Relaxed structures from a DFT study of MeOH adsorbed on bare Cu2O(111)

They can include metastable forms and reference structures, such as a clean host or a free molecule. Learned potentials proposed many of the starting structures, and made any amorphous part.

A slab (CCu64H4O33), relaxed in r2SCAN+rVV10 with the first 48 atoms held:
102
Lattice="11.9648 0 0 -5.9824 10.3618 0 0 0 26" pbc="T T F"
O 3.5 1.739 5
O 9.482 1.739 5
O 0.509 6.92 5
O 6.491 6.92 5
Cu -1.04 2.603 5.627
Cu 4.942 2.603 5.627
Cu -4.031 7.784 5.627
Cu 1.951 7.784 5.627
Cu 3.378 0.077 5.687
Cu 9.361 0.077 5.687
Cu 2.124 2.662 5.716
Cu 8.107 2.662 5.716
Cu 0.387 5.258 5.687
Cu 6.369 5.258 5.687
Cu -0.867 7.843 5.716
Cu 5.116 7.843 5.716
O 0.505 3.472 6.111
O 6.487 3.472 6.111
O -2.486 8.653 6.111
O 3.496 8.653 6.111
Cu -2.011 4.684 6.224
Cu 3.971 4.684 6.224
Cu -5.002 9.865 6.224
Cu 0.98 9.865 6.224
O -0.15 0.395 7.472
O 5.833 0.395 7.472
O -3.141 5.576 7.472
O 2.841 5.576 7.472
Cu 0.05 3.676 7.914
Cu 6.032 3.676 7.914
Cu -2.941 8.857 7.914
Cu 3.041 8.857 7.914
Cu 1.334 1.229 8.211
Cu 4.325 1.218 8.158
Cu 7.316 1.229 8.211
Cu 10.307 1.218 8.158
Cu -1.658 6.41 8.211
Cu 1.334 6.399 8.158
Cu 4.325 6.41 8.211
Cu 7.316 6.399 8.158
Cu 2.772 3.872 8.253
Cu 8.754 3.872 8.253
Cu -0.219 9.053 8.253
Cu 5.763 9.053 8.253
O 2.842 2.11 8.836
O 8.824 2.11 8.836
O -0.149 7.291 8.836
O 5.833 7.291 8.836
O 5.712 3.911 9.733
O -3.262 8.924 9.742
O 2.695 9.098 9.727
O -0.192 3.686 9.751
Cu 1.254 4.717 10.297
Cu 7.308 4.688 10.3
Cu -1.774 9.902 10.278
Cu 5.683 2.201 10.433
Cu 4.22 4.796 10.375
Cu -3.171 7.194 10.398
Cu 2.705 7.383 10.428
Cu 1.21 9.994 10.385
Cu -0.198 1.973 10.465
Cu -1.662 4.543 10.462
Cu -4.741 9.746 10.492
Cu 4.229 9.854 10.453
Cu 2.772 1.835 10.661
Cu 8.635 2.149 10.657
Cu -0.173 7.056 10.669
Cu 5.641 7.249 10.661
O 5.662 0.462 11.024
O 2.71 5.644 11.03
O -3.125 5.471 11.067
O 11.738 0.263 11.196
O 2.795 1.452 12.485
O 8.449 2.222 12.488
Cu 2.49 4.429 12.462
O -0.137 6.744 12.504
O 5.429 7.208 12.498
Cu -0.586 9.636 12.469
Cu 7.776 5.413 12.633
Cu 8.37 0.385 12.736
Cu 3.882 8.189 12.719
Cu 10.198 2.781 12.769
Cu 1.279 2.401 12.942
Cu 4.104 2.674 12.922
Cu 6.889 3.107 12.899
Cu -0.023 4.934 12.872
Cu 7.141 7.788 12.888
Cu 1.159 7.983 12.931
Cu -3.107 10.011 12.877
Cu 11.175 0.207 12.953
Cu 5.387 5.424 12.963
Cu -1.72 7.581 12.954
O -0.187 3.258 13.528
O -3.239 8.337 13.548
O 2.481 9.085 13.491
O 5.361 3.749 13.622
H 3.774 9.806 14.655
O 4.624 10.291 14.769
H 9.566 1.648 15.362
H -0.644 1.642 15.64
C 10.417 1.039 15.677
H 10.255 0.648 16.681

A slab (CCu64H4O33), relaxed in r2SCAN+rVV10 with the first 48 atoms held:
102
Lattice="11.9648 0 0 -5.9824 10.3618 0 0 0 26" pbc="T T F"
O 3.5 1.739 5
O 9.482 1.739 5
O 0.509 6.92 5
O 6.491 6.92 5
Cu -1.04 2.603 5.627
Cu 4.942 2.603 5.627
Cu -4.031 7.784 5.627
Cu 1.951 7.784 5.627
Cu 3.378 0.077 5.687
Cu 9.361 0.077 5.687
Cu 2.124 2.662 5.716
Cu 8.107 2.662 5.716
Cu 0.387 5.258 5.687
Cu 6.369 5.258 5.687
Cu -0.867 7.843 5.716
Cu 5.116 7.843 5.716
O 0.505 3.472 6.111
O 6.487 3.472 6.111
O -2.486 8.653 6.111
O 3.496 8.653 6.111
Cu -2.011 4.684 6.224
Cu 3.971 4.684 6.224
Cu -5.002 9.865 6.224
Cu 0.98 9.865 6.224
O -0.15 0.395 7.472
O 5.833 0.395 7.472
O -3.141 5.576 7.472
O 2.841 5.576 7.472
Cu 0.05 3.676 7.914
Cu 6.032 3.676 7.914
Cu -2.941 8.857 7.914
Cu 3.041 8.857 7.914
Cu 1.334 1.229 8.211
Cu 4.325 1.218 8.158
Cu 7.316 1.229 8.211
Cu 10.307 1.218 8.158
Cu -1.658 6.41 8.211
Cu 1.334 6.399 8.158
Cu 4.325 6.41 8.211
Cu 7.316 6.399 8.158
Cu 2.772 3.872 8.253
Cu 8.754 3.872 8.253
Cu -0.219 9.053 8.253
Cu 5.763 9.053 8.253
O 2.842 2.11 8.836
O 8.824 2.11 8.836
O -0.149 7.291 8.836
O 5.833 7.291 8.836
O -0.279 3.931 9.729
O 2.746 8.928 9.747
O -3.335 9.105 9.713
O 5.827 3.68 9.762
Cu 1.324 4.681 10.303
Cu 7.266 4.713 10.32
Cu 4.22 9.927 10.285
Cu -0.303 2.228 10.449
Cu -1.762 4.821 10.386
Cu 2.84 7.191 10.387
Cu -3.304 7.403 10.435
Cu -1.797 9.855 10.424
Cu -4.795 10.023 10.391
Cu 5.793 1.96 10.457
Cu 4.346 4.528 10.461
Cu 1.257 9.748 10.472
Cu 8.781 1.86 10.659
Cu 2.663 2.17 10.658
Cu 5.776 7.025 10.665
Cu -0.357 7.319 10.665
O 2.872 5.458 11.036
O -3.266 5.673 11.05
O 5.733 0.23 11.136
O 11.639 0.497 11.057
O 8.842 1.549 12.489
O 2.491 2.28 12.49
Cu 8.464 4.543 12.542
O 5.777 6.699 12.503
O -0.575 7.386 12.505
Cu 5.373 9.634 12.47
Cu 1.799 5.589 12.585
Cu 2.439 0.443 12.754
Cu 4.233 2.849 12.755
Cu -2.116 8.355 12.795
Cu 5.331 0.337 12.934
Cu 10.136 2.806 12.885
Cu 0.947 3.227 12.852
Cu -0.582 5.594 12.949
Cu 1.143 7.928 12.903
Cu 7.078 7.961 12.862
Cu 2.89 10.102 12.875
Cu 7.314 2.468 12.952
Cu 5.948 4.916 12.951
Cu 4.219 7.591 12.951
O -3.631 9.123 13.418
O 5.811 3.23 13.619
O -0.574 3.904 13.564
O 2.744 8.432 13.555
O 5.318 0.794 14.802
H 5.487 1.762 14.754
H 3.332 1.138 15.373
H -2.045 9.843 15.553
C 4.191 0.531 15.668
H 4.479 0.748 16.696

A slab (CCu64H4O33), relaxed in r2SCAN+rVV10 with the first 48 atoms held:
102
Lattice="11.9648 0 0 -5.9824 10.3618 0 0 0 26" pbc="T T F"
O 3.5 1.739 5
O 9.482 1.739 5
O 0.509 6.92 5
O 6.491 6.92 5
Cu -1.04 2.603 5.627
Cu 4.942 2.603 5.627
Cu -4.031 7.784 5.627
Cu 1.951 7.784 5.627
Cu 3.378 0.077 5.687
Cu 9.361 0.077 5.687
Cu 2.124 2.662 5.716
Cu 8.107 2.662 5.716
Cu 0.387 5.258 5.687
Cu 6.369 5.258 5.687
Cu -0.867 7.843 5.716
Cu 5.116 7.843 5.716
O 0.505 3.472 6.111
O 6.487 3.472 6.111
O -2.486 8.653 6.111
O 3.496 8.653 6.111
Cu -2.011 4.684 6.224
Cu 3.971 4.684 6.224
Cu -5.002 9.865 6.224
Cu 0.98 9.865 6.224
O -0.15 0.395 7.472
O 5.833 0.395 7.472
O -3.141 5.576 7.472
O 2.841 5.576 7.472
Cu 0.05 3.676 7.914
Cu 6.032 3.676 7.914
Cu -2.941 8.857 7.914
Cu 3.041 8.857 7.914
Cu 1.334 1.229 8.211
Cu 4.325 1.218 8.158
Cu 7.316 1.229 8.211
Cu 10.307 1.218 8.158
Cu -1.658 6.41 8.211
Cu 1.334 6.399 8.158
Cu 4.325 6.41 8.211
Cu 7.316 6.399 8.158
Cu 2.772 3.872 8.253
Cu 8.754 3.872 8.253
Cu -0.219 9.053 8.253
Cu 5.763 9.053 8.253
O 2.842 2.11 8.836
O 8.824 2.11 8.836
O -0.149 7.291 8.836
O 5.833 7.291 8.836
O -0.198 3.695 9.749
O 5.717 3.902 9.734
O -3.256 8.926 9.743
O 2.69 9.088 9.727
Cu 1.252 4.72 10.295
Cu 7.308 4.687 10.302
Cu -1.767 9.901 10.281
Cu 5.689 2.192 10.437
Cu 4.223 4.785 10.374
Cu -3.174 7.197 10.401
Cu 2.705 7.372 10.426
Cu 4.224 9.848 10.446
Cu 1.21 9.987 10.39
Cu -0.202 1.982 10.458
Cu -1.668 4.551 10.461
Cu -4.74 9.75 10.477
Cu 2.772 1.832 10.661
Cu 8.647 2.139 10.659
Cu -0.176 7.055 10.67
Cu 5.643 7.23 10.661
O 5.667 0.456 11.037
O 2.715 5.634 11.031
O -3.13 5.476 11.072
O 11.736 0.267 11.173
Cu 2.492 4.399 12.447
O 2.794 1.431 12.483
O 8.465 2.193 12.491
O -0.143 6.741 12.505
O 5.439 7.167 12.497
Cu -0.591 9.623 12.475
Cu 7.791 5.364 12.649
Cu 3.887 8.154 12.695
Cu 8.401 0.362 12.756
Cu 10.205 2.743 12.809
Cu 11.224 0.138 12.938
Cu 1.279 2.381 12.942
Cu 4.108 2.646 12.923
Cu 6.903 3.067 12.915
Cu -0.025 4.928 12.864
Cu 7.152 7.755 12.876
Cu 1.161 7.973 12.929
Cu -3.115 9.993 12.885
Cu 5.399 5.382 12.96
Cu -1.725 7.573 12.967
O -0.175 3.253 13.521
O 2.5 9.056 13.49
O 5.372 3.711 13.629
O -3.247 8.324 13.568
H 3.829 9.733 14.652
O 4.695 10.192 14.756
H 5.671 8.414 15.287
C 5.55 9.44 15.644
H -5.449 9.938 15.652
H 5.117 9.447 16.645

A slab (CCu64H4O33), relaxed in r2SCAN+rVV10 with the first 48 atoms held:
102
Lattice="11.9648 0 0 -5.9824 10.3618 0 0 0 26" pbc="T T F"
O 3.5 1.739 5
O 9.482 1.739 5
O 0.509 6.92 5
O 6.491 6.92 5
Cu -1.04 2.603 5.627
Cu 4.942 2.603 5.627
Cu -4.031 7.784 5.627
Cu 1.951 7.784 5.627
Cu 3.378 0.077 5.687
Cu 9.361 0.077 5.687
Cu 2.124 2.662 5.716
Cu 8.107 2.662 5.716
Cu 0.387 5.258 5.687
Cu 6.369 5.258 5.687
Cu -0.867 7.843 5.716
Cu 5.116 7.843 5.716
O 0.505 3.472 6.111
O 6.487 3.472 6.111
O -2.486 8.653 6.111
O 3.496 8.653 6.111
Cu -2.011 4.684 6.224
Cu 3.971 4.684 6.224
Cu -5.002 9.865 6.224
Cu 0.98 9.865 6.224
O -0.15 0.395 7.472
O 5.833 0.395 7.472
O -3.141 5.576 7.472
O 2.841 5.576 7.472
Cu 0.05 3.676 7.914
Cu 6.032 3.676 7.914
Cu -2.941 8.857 7.914
Cu 3.041 8.857 7.914
Cu 1.334 1.229 8.211
Cu 4.325 1.218 8.158
Cu 7.316 1.229 8.211
Cu 10.307 1.218 8.158
Cu -1.658 6.41 8.211
Cu 1.334 6.399 8.158
Cu 4.325 6.41 8.211
Cu 7.316 6.399 8.158
Cu 2.772 3.872 8.253
Cu 8.754 3.872 8.253
Cu -0.219 9.053 8.253
Cu 5.763 9.053 8.253
O 2.842 2.11 8.836
O 8.824 2.11 8.836
O -0.149 7.291 8.836
O 5.833 7.291 8.836
O -0.275 3.931 9.729
O 2.755 8.927 9.749
O -3.351 9.1 9.709
O 5.831 3.688 9.762
Cu 1.327 4.68 10.307
Cu 7.271 4.716 10.325
Cu 4.226 9.928 10.291
Cu 5.793 1.965 10.445
Cu -1.758 4.819 10.389
Cu 2.844 7.19 10.39
Cu -3.309 7.401 10.436
Cu -1.81 9.85 10.411
Cu -4.8 10.028 10.396
Cu -0.3 2.231 10.453
Cu 4.348 4.531 10.462
Cu 1.261 9.75 10.456
Cu 8.788 1.866 10.658
Cu 2.673 2.164 10.66
Cu 5.767 7.021 10.666
Cu -0.357 7.318 10.664
O 2.874 5.458 11.039
O 5.728 0.228 11.1
O 11.637 0.503 11.069
O -3.259 5.671 11.055
O 8.855 1.561 12.488
O 2.509 2.276 12.493
O 5.756 6.694 12.505
O -0.569 7.387 12.505
Cu 5.378 9.635 12.477
Cu 8.464 4.552 12.552
Cu 1.808 5.596 12.591
Cu 2.454 0.444 12.775
Cu 4.247 2.828 12.788
Cu -2.115 8.351 12.787
Cu 5.416 0.325 12.911
Cu 10.15 2.818 12.881
Cu 0.968 3.227 12.858
Cu 1.146 7.939 12.904
Cu 7.068 7.952 12.854
Cu 2.892 10.114 12.873
Cu 7.323 2.472 12.95
Cu 5.944 4.912 12.958
Cu -0.571 5.595 12.95
Cu 4.206 7.598 12.963
O -3.636 9.112 13.394
O 5.825 3.226 13.636
O -0.555 3.906 13.566
O 2.738 8.453 13.575
O 5.382 0.747 14.784
H 5.593 1.708 14.768
H 7.287 0.131 15.414
C 6.239 0.042 15.708
H -0.041 9.358 15.67
H 6.082 0.437 16.711

A slab (CCu64H4O33), relaxed in r2SCAN+rVV10 with the first 48 atoms held:
102
Lattice="11.9648 0 0 -5.9824 10.3618 0 0 0 26" pbc="T T F"
O 3.5 1.739 5
O 9.482 1.739 5
O 0.509 6.92 5
O 6.491 6.92 5
Cu -1.04 2.603 5.627
Cu 4.942 2.603 5.627
Cu -4.031 7.784 5.627
Cu 1.951 7.784 5.627
Cu 3.378 0.077 5.687
Cu 9.361 0.077 5.687
Cu 2.124 2.662 5.716
Cu 8.107 2.662 5.716
Cu 0.387 5.258 5.687
Cu 6.369 5.258 5.687
Cu -0.867 7.843 5.716
Cu 5.116 7.843 5.716
O 0.505 3.472 6.111
O 6.487 3.472 6.111
O -2.486 8.653 6.111
O 3.496 8.653 6.111
Cu -2.011 4.684 6.224
Cu 3.971 4.684 6.224
Cu -5.002 9.865 6.224
Cu 0.98 9.865 6.224
O -0.15 0.395 7.472
O 5.833 0.395 7.472
O -3.141 5.576 7.472
O 2.841 5.576 7.472
Cu 0.05 3.676 7.914
Cu 6.032 3.676 7.914
Cu -2.941 8.857 7.914
Cu 3.041 8.857 7.914
Cu 1.334 1.229 8.211
Cu 4.325 1.218 8.158
Cu 7.316 1.229 8.211
Cu 10.307 1.218 8.158
Cu -1.658 6.41 8.211
Cu 1.334 6.399 8.158
Cu 4.325 6.41 8.211
Cu 7.316 6.399 8.158
Cu 2.772 3.872 8.253
Cu 8.754 3.872 8.253
Cu -0.219 9.053 8.253
Cu 5.763 9.053 8.253
O 2.842 2.11 8.836
O 8.824 2.11 8.836
O -0.149 7.291 8.836
O 5.833 7.291 8.836
O 5.705 3.93 9.729
O -3.236 8.927 9.747
O 2.648 9.105 9.713
O -0.154 3.679 9.762
Cu 1.285 4.712 10.321
Cu 7.308 4.681 10.304
Cu -1.762 9.925 10.285
Cu 5.681 2.228 10.449
Cu 4.222 4.821 10.386
Cu -3.143 7.19 10.388
Cu 2.68 7.403 10.434
Cu 4.186 9.855 10.425
Cu 1.188 10.023 10.391
Cu -0.189 1.96 10.457
Cu -1.635 4.527 10.462
Cu -4.726 9.748 10.473
Cu 2.801 1.859 10.659
Cu 8.646 2.168 10.658
Cu -0.205 7.024 10.665
Cu 5.627 7.318 10.665
O -3.109 5.457 11.037
O 2.718 5.672 11.049
O 11.716 0.23 11.137
O 5.657 0.496 11.056
O 2.865 1.548 12.489
O 8.477 2.278 12.49
Cu 2.488 4.543 12.542
O -0.202 6.697 12.503
O 5.411 7.383 12.505
Cu -0.604 9.632 12.468
Cu 7.784 5.586 12.587
Cu 8.426 0.44 12.754
Cu 10.22 2.848 12.751
Cu 3.87 8.352 12.794
Cu 11.311 0.338 12.934
Cu 4.159 2.804 12.886
Cu 6.933 3.224 12.852
Cu 5.403 5.591 12.95
Cu 7.129 7.925 12.902
Cu 1.099 7.958 12.863
Cu -3.087 10.101 12.875
Cu 1.337 2.467 12.951
Cu -0.03 4.914 12.951
Cu -1.76 7.589 12.951
O 2.355 9.12 13.418
O -0.167 3.228 13.619
O 5.413 3.901 13.566
O -3.234 8.431 13.554
H -0.49 1.768 14.745
O 11.302 0.8 14.801
H 9.321 1.17 15.375
H 3.919 9.865 15.544
C 10.171 0.549 15.666
H 10.463 0.755 16.695

A slab (CCu64H4O33), relaxed in r2SCAN+rVV10 with the first 48 atoms held:
102
Lattice="11.9648 0 0 -5.9824 10.3618 0 0 0 26" pbc="T T F"
O 3.5 1.739 5
O 9.482 1.739 5
O 0.509 6.92 5
O 6.491 6.92 5
Cu -1.04 2.603 5.627
Cu 4.942 2.603 5.627
Cu -4.031 7.784 5.627
Cu 1.951 7.784 5.627
Cu 3.378 0.077 5.687
Cu 9.361 0.077 5.687
Cu 2.124 2.662 5.716
Cu 8.107 2.662 5.716
Cu 0.387 5.258 5.687
Cu 6.369 5.258 5.687
Cu -0.867 7.843 5.716
Cu 5.116 7.843 5.716
O 0.505 3.472 6.111
O 6.487 3.472 6.111
O -2.486 8.653 6.111
O 3.496 8.653 6.111
Cu -2.011 4.684 6.224
Cu 3.971 4.684 6.224
Cu -5.002 9.865 6.224
Cu 0.98 9.865 6.224
O -0.15 0.395 7.472
O 5.833 0.395 7.472
O -3.141 5.576 7.472
O 2.841 5.576 7.472
Cu 0.05 3.676 7.914
Cu 6.032 3.676 7.914
Cu -2.941 8.857 7.914
Cu 3.041 8.857 7.914
Cu 1.334 1.229 8.211
Cu 4.325 1.218 8.158
Cu 7.316 1.229 8.211
Cu 10.307 1.218 8.158
Cu -1.658 6.41 8.211
Cu 1.334 6.399 8.158
Cu 4.325 6.41 8.211
Cu 7.316 6.399 8.158
Cu 2.772 3.872 8.253
Cu 8.754 3.872 8.253
Cu -0.219 9.053 8.253
Cu 5.763 9.053 8.253
O 2.842 2.11 8.836
O 8.824 2.11 8.836
O -0.149 7.291 8.836
O 5.833 7.291 8.836
O -0.265 3.745 9.743
O 5.682 3.907 9.726
O -3.188 8.876 9.749
O 2.727 9.083 9.734
Cu 1.224 4.721 10.281
Cu -1.738 9.901 10.295
Cu 4.317 9.868 10.302
Cu -0.182 2.016 10.401
Cu 5.696 2.191 10.425
Cu 7.216 4.668 10.446
Cu 4.202 4.806 10.39
Cu 2.698 7.373 10.437
Cu 1.233 9.967 10.374
Cu -1.749 4.569 10.477
Cu -3.192 7.163 10.458
Cu -4.658 9.732 10.46
Cu 2.816 1.874 10.67
Cu 8.634 2.05 10.661
Cu -0.219 7.013 10.662
Cu 5.657 7.32 10.659
O 5.707 0.454 11.031
O 2.676 5.637 11.037
O -0.138 0.295 11.072
O 8.745 5.448 11.173
Cu -0.498 9.579 12.447
O 2.85 1.559 12.505
O 8.431 1.988 12.497
Cu 2.401 4.441 12.473
O -0.195 6.612 12.483
O 5.477 7.375 12.491
Cu 10.785 0.185 12.649
Cu 6.879 2.976 12.694
Cu 5.413 5.544 12.757
Cu 7.216 7.926 12.81
Cu 10.143 2.575 12.877
Cu 4.154 2.792 12.928
Cu -0.122 4.812 12.883
Cu 8.231 5.324 12.938
Cu -1.709 7.561 12.944
Cu 1.119 7.827 12.922
Cu 3.914 8.25 12.914
Cu -3.013 10.108 12.865
Cu 8.392 0.202 12.959
Cu 1.268 2.39 12.967
O 5.492 3.876 13.49
O -3.164 8.433 13.523
O -0.254 3.142 13.567
O 2.383 8.893 13.627
H 6.831 4.552 14.659
O 7.692 5.021 14.759
H 8.72 3.268 15.284
C 8.558 4.285 15.651
H -2.459 4.816 15.682
H 8.108 4.265 16.643

A slab (CCu64H4O33), relaxed in r2SCAN+rVV10 with the first 48 atoms held:
102
Lattice="11.9648 0 0 -5.9824 10.3618 0 0 0 26" pbc="T T F"
O 3.5 1.739 5
O 9.482 1.739 5
O 0.509 6.92 5
O 6.491 6.92 5
Cu -1.04 2.603 5.627
Cu 4.942 2.603 5.627
Cu -4.031 7.784 5.627
Cu 1.951 7.784 5.627
Cu 3.378 0.077 5.687
Cu 9.361 0.077 5.687
Cu 2.124 2.662 5.716
Cu 8.107 2.662 5.716
Cu 0.387 5.258 5.687
Cu 6.369 5.258 5.687
Cu -0.867 7.843 5.716
Cu 5.116 7.843 5.716
O 0.505 3.472 6.111
O 6.487 3.472 6.111
O -2.486 8.653 6.111
O 3.496 8.653 6.111
Cu -2.011 4.684 6.224
Cu 3.971 4.684 6.224
Cu -5.002 9.865 6.224
Cu 0.98 9.865 6.224
O -0.15 0.395 7.472
O 5.833 0.395 7.472
O -3.141 5.576 7.472
O 2.841 5.576 7.472
Cu 0.05 3.676 7.914
Cu 6.032 3.676 7.914
Cu -2.941 8.857 7.914
Cu 3.041 8.857 7.914
Cu 1.334 1.229 8.211
Cu 4.325 1.218 8.158
Cu 7.316 1.229 8.211
Cu 10.307 1.218 8.158
Cu -1.658 6.41 8.211
Cu 1.334 6.399 8.158
Cu 4.325 6.41 8.211
Cu 7.316 6.399 8.158
Cu 2.772 3.872 8.253
Cu 8.754 3.872 8.253
Cu -0.219 9.053 8.253
Cu 5.763 9.053 8.253
O 2.842 2.11 8.836
O 8.824 2.11 8.836
O -0.149 7.291 8.836
O 5.833 7.291 8.836
O 5.708 3.93 9.73
O -3.228 8.927 9.749
O 2.633 9.098 9.71
O -0.152 3.688 9.762
Cu 1.289 4.715 10.324
Cu 7.309 4.68 10.308
Cu -1.757 9.928 10.29
Cu -0.191 1.966 10.446
Cu 4.225 4.818 10.389
Cu -3.14 7.19 10.39
Cu 2.675 7.399 10.436
Cu 4.173 9.85 10.413
Cu 1.184 10.027 10.396
Cu 5.683 2.23 10.453
Cu -1.635 4.531 10.462
Cu -4.722 9.751 10.456
Cu 2.807 1.866 10.658
Cu 8.656 2.162 10.661
Cu -0.215 7.019 10.666
Cu 5.626 7.316 10.664
O -3.108 5.458 11.039
O 11.71 0.229 11.102
O 5.655 0.501 11.067
O 2.724 5.67 11.056
O 2.875 1.558 12.487
O 8.494 2.271 12.493
Cu 2.482 4.546 12.55
O -0.225 6.689 12.505
O 5.416 7.384 12.505
Cu -0.601 9.629 12.474
Cu 7.793 5.59 12.593
Cu 8.437 0.439 12.775
Cu 10.231 2.822 12.791
Cu 3.869 8.346 12.788
Cu 11.399 0.32 12.914
Cu 4.17 2.815 12.882
Cu 6.953 3.222 12.859
Cu 1.086 7.946 12.853
Cu 7.13 7.934 12.904
Cu -3.088 10.111 12.868
Cu 1.342 2.466 12.953
Cu -0.038 4.907 12.959
Cu 5.414 5.592 12.951
Cu -1.775 7.594 12.962
O 2.346 9.107 13.393
O -0.156 3.221 13.638
O 5.43 3.903 13.566
O -3.242 8.45 13.573
O 11.371 0.731 14.79
H -0.39 1.692 14.783
H 1.323 0.121 15.392
C 0.28 0.026 15.699
H 5.968 9.341 15.662
H 0.136 0.416 16.707

A slab (CCu64H4O33), relaxed in r2SCAN+rVV10 with the first 48 atoms held:
102
Lattice="11.9648 0 0 -5.9824 10.3618 0 0 0 26" pbc="T T F"
O 3.5 1.739 5
O 9.482 1.739 5
O 0.509 6.92 5
O 6.491 6.92 5
Cu -1.04 2.603 5.627
Cu 4.942 2.603 5.627
Cu -4.031 7.784 5.627
Cu 1.951 7.784 5.627
Cu 3.378 0.077 5.687
Cu 9.361 0.077 5.687
Cu 2.124 2.662 5.716
Cu 8.107 2.662 5.716
Cu 0.387 5.258 5.687
Cu 6.369 5.258 5.687
Cu -0.867 7.843 5.716
Cu 5.116 7.843 5.716
O 0.505 3.472 6.111
O 6.487 3.472 6.111
O -2.486 8.653 6.111
O 3.496 8.653 6.111
Cu -2.011 4.684 6.224
Cu 3.971 4.684 6.224
Cu -5.002 9.865 6.224
Cu 0.98 9.865 6.224
O -0.15 0.395 7.472
O 5.833 0.395 7.472
O -3.141 5.576 7.472
O 2.841 5.576 7.472
Cu 0.05 3.676 7.914
Cu 6.032 3.676 7.914
Cu -2.941 8.857 7.914
Cu 3.041 8.857 7.914
Cu 1.334 1.229 8.211
Cu 4.325 1.218 8.158
Cu 7.316 1.229 8.211
Cu 10.307 1.218 8.158
Cu -1.658 6.41 8.211
Cu 1.334 6.399 8.158
Cu 4.325 6.41 8.211
Cu 7.316 6.399 8.158
Cu 2.772 3.872 8.253
Cu 8.754 3.872 8.253
Cu -0.219 9.053 8.253
Cu 5.763 9.053 8.253
O 2.842 2.11 8.836
O 8.824 2.11 8.836
O -0.149 7.291 8.836
O 5.833 7.291 8.836
O -0.26 3.736 9.745
O 5.683 3.932 9.724
O 2.705 9.093 9.732
O -3.171 8.862 9.755
Cu 1.225 4.729 10.272
Cu 4.306 9.85 10.303
Cu -1.728 9.895 10.306
Cu -0.167 2 10.389
Cu 5.678 2.22 10.428
Cu 7.229 4.689 10.427
Cu 4.2 4.826 10.383
Cu 2.689 7.386 10.446
Cu 1.223 9.995 10.379
Cu -1.738 4.564 10.488
Cu -3.17 7.145 10.452
Cu -4.651 9.71 10.452
Cu 2.767 1.838 10.663
Cu 8.598 2.127 10.662
Cu -0.178 7.026 10.658
Cu 5.63 7.331 10.657
O 5.695 0.485 11.035
O 2.676 5.646 11.041
O -0.138 0.27 11.05
O 8.757 5.442 11.183
Cu 2.377 4.415 12.447
O 2.76 1.484 12.495
O 8.358 2.173 12.502
O -0.112 6.679 12.484
O 5.447 7.412 12.493
Cu -0.501 9.669 12.495
Cu 10.741 0.361 12.596
Cu 6.812 3.127 12.815
Cu 5.411 5.588 12.818
Cu 7.193 7.906 12.81
Cu 1.202 2.378 12.943
Cu 4.059 2.738 12.867
Cu 10.082 2.704 12.891
Cu -0.096 4.87 12.861
Cu 8.008 5.423 12.918
Cu -1.65 7.592 12.913
Cu 1.162 7.945 12.899
Cu 3.916 8.369 12.879
Cu -3.045 10.05 12.882
Cu 8.36 0.382 12.952
O 5.302 3.896 13.445
O -0.281 3.206 13.543
O -3.162 8.358 13.535
O 2.398 9.06 13.578
H 7.613 5.301 14.6
H -2.487 5.444 14.704
H -3.391 7.523 15.094
C 8.527 5.596 15.244
O -3.588 6.859 15.786
H 8.477 4.843 16.032
